Relaxed point defects in Ti3AlC2 (P63/mmc)

Each is one defect in a periodic cell, named by the atoms that it adds and removes. Nearby atoms may have rearranged, and its site needn't be the most stable one. Unless it was free, the lattice is the bulk crystal's, which may come from another functional.

Be in place of one C atom (Al18BeC35Ti54), relaxed in r2SCAN:
108
Lattice="-9.2073 0 0 4.6037 -7.9738 0 0 0 18.6314" pbc="T T T"
Ti -1.536 -7.973 0.003
Ti 1.536 -7.973 0.003
Ti -3.07 -5.316 0.001
Ti 0 -5.317 0.005
Ti 3.07 -5.316 0.001
Ti -4.604 -2.66 0.003
Ti -1.535 -2.658 0.005
Ti 1.535 -2.658 0.005
Ti 0 0.001 0.001
C -3.069 -7.088 1.293
C 0 -7.087 1.295
C 3.069 -7.088 1.293
C -4.604 -4.43 1.293
C -1.535 -4.43 1.295
C 1.535 -4.43 1.295
C -6.139 -1.772 1.295
C -3.069 -1.772 1.295
C 0 -1.772 1.295
Ti -4.604 -6.202 2.365
Ti -1.535 -6.202 2.367
Ti 1.535 -6.202 2.367
Ti -6.138 -3.544 2.367
Ti -3.07 -3.544 2.367
Ti 0 -3.544 2.366
Ti -7.673 -0.885 2.367
Ti -4.604 -0.886 2.365
Ti -1.534 -0.885 2.367
Al 0 -5.32 4.648
Al -7.669 -2.656 4.648
Al -4.604 -2.65 4.649
Al -1.538 -2.656 4.648
Al -6.132 -0.004 4.649
Al -3.076 -0.004 4.649
Al -4.604 -7.967 4.652
Al -6.132 -5.319 4.652
Al -3.075 -5.319 4.652
Ti -1.529 -6.212 6.93
Ti 1.529 -6.212 6.93
Ti -6.132 -3.534 6.93
Ti -3.076 -3.534 6.93
Ti 0 -3.544 6.935
Ti -7.661 -0.885 6.93
Ti -4.604 -0.886 6.941
Ti -1.546 -0.885 6.93
Ti -4.604 -6.202 6.957
C -3.067 -7.089 8.014
C 0 -7.089 8.014
C 3.067 -7.089 8.014
C -4.604 -4.427 8.014
C -1.532 -4.428 8.004
C 1.532 -4.428 8.004
C -6.137 -1.771 8.014
C -3.07 -1.771 8.014
C 0 -1.775 8.004
Ti -3.012 -5.283 9.272
Ti 0 -5.319 9.31
Ti 3.012 -5.283 9.272
Ti -7.67 -2.656 9.31
Ti -4.604 -2.658 9.309
Ti -1.537 -2.656 9.31
Ti 0 -0.066 9.272
Ti -6.138 0 9.309
Ti -3.069 0 9.309
C -1.523 -6.203 10.601
C 1.523 -6.203 10.601
C -6.143 -3.533 10.601
C -3.064 -3.533 10.601
C 0 -3.544 10.609
C -7.666 -0.895 10.601
C -4.604 -0.886 10.601
C -1.542 -0.895 10.601
Be -4.604 -6.202 10.676
Ti 0 -7.086 11.675
Ti -1.543 -4.435 11.671
Ti 1.543 -4.435 11.671
Ti -6.14 -1.773 11.675
Ti -3.068 -1.773 11.675
Ti 0 -1.762 11.671
Ti -2.955 -7.154 11.765
Ti 2.955 -7.154 11.765
Ti -4.604 -4.298 11.765
Al -3.056 -5.308 13.988
Al 0 -5.317 13.972
Al 3.056 -5.308 13.988
Al -7.671 -2.657 13.972
Al -1.536 -2.657 13.972
Al -4.604 -2.633 14.004
Al -6.117 -0.012 14.004
Al -3.091 -0.012 14.004
Al 0 -0.016 13.988
Ti -3.069 -7.088 16.262
Ti 0 -7.088 16.274
Ti 3.069 -7.088 16.262
Ti -4.604 -4.429 16.262
Ti -1.532 -4.429 16.274
Ti 1.532 -4.429 16.274
Ti -6.138 -1.772 16.274
Ti -3.069 -1.772 16.274
Ti 0 -1.775 16.274
C -4.604 -6.202 17.337
C -1.536 -6.202 17.344
C 1.536 -6.202 17.344
C -6.138 -3.545 17.344
C -3.07 -3.545 17.344
C 0 -3.544 17.347
C -7.673 -0.885 17.344
C -4.604 -0.886 17.347
C -1.534 -0.885 17.344
